Relaxed crystal structures

UHf4N5 (R-3m), relaxed in r2SCAN:
{"group": "R-3m", "cell": {"a": 3.22, "c": 40.684}, "sites": [["U", "3a", 0, 0, 0], ["Hf", "6c", 0, 0, 0.1981], ["Hf", "6c", 0, 0, 0.4031], ["N", "6c", 0, 0, 0.1028], ["N", "6c", 0, 0, 0.2927], ["N", "3b", 0, 0, 0.5]]}
